Relaxed structures: I4122 CdAs2(100) on R-3c Al2O3(0001)

1 cell of CdAs2(100) on 2 of Al2O3(0001), with [001] along [1-210]; the film is strained by +2.9% and +1.0% in the plane and −2.9% along its normal. The learned potential PET-MAD placed the film on the substrate, for up to three pairs of terminations. DFT then relaxed up to 6 Å on each side of the interface, with the rest of the substrate held and the rest of the film rigid, and the same atoms of each slab alone.

The strained slab of I4122 CdAs2(100) alone (24 As and 12 Cd atoms), relaxed in r2SCAN+rVV10:
36
Lattice="4.7491 0 0 0 8.2256 0 0 0 35.84" pbc="T T F"
Cd 4.587 4.896 6.658
As 2.626 6.502 6.658
As 4.083 7.884 8.096
As 1.801 4.817 8.284
As 0.458 6.363 9.706
Cd 2.324 0.165 10.035
Cd 3.604 4.334 10.366
As 0.524 2.169 10.556
As 4.085 0.703 12.102
As 1.708 3.632 12.107
As 2.894 2.165 13.645
Cd 1.13 0.116 14.047
Cd 4.655 4.219 14.049
As 2.893 6.283 14.442
As 1.71 4.816 15.984
As 4.083 7.745 15.99
As 0.52 6.278 17.528
Cd 2.281 0.106 17.932
Cd 3.505 4.229 17.929
As 0.518 2.17 18.325
As 4.085 0.703 19.867
As 1.708 3.632 19.872
As 2.894 2.165 21.411
Cd 1.13 0.116 21.812
Cd 4.655 4.219 21.814
As 2.893 6.283 22.207
As 1.71 4.816 23.749
As 4.083 7.745 23.755
As 0.519 6.28 25.279
Cd 2.198 0.196 25.547
Cd 3.477 4.261 25.788
As 0.598 2.268 26.179
As 4.014 0.728 27.576
As 1.753 3.762 27.759
Cd 1.225 0.653 29.231
As 3.13 2.355 29.206
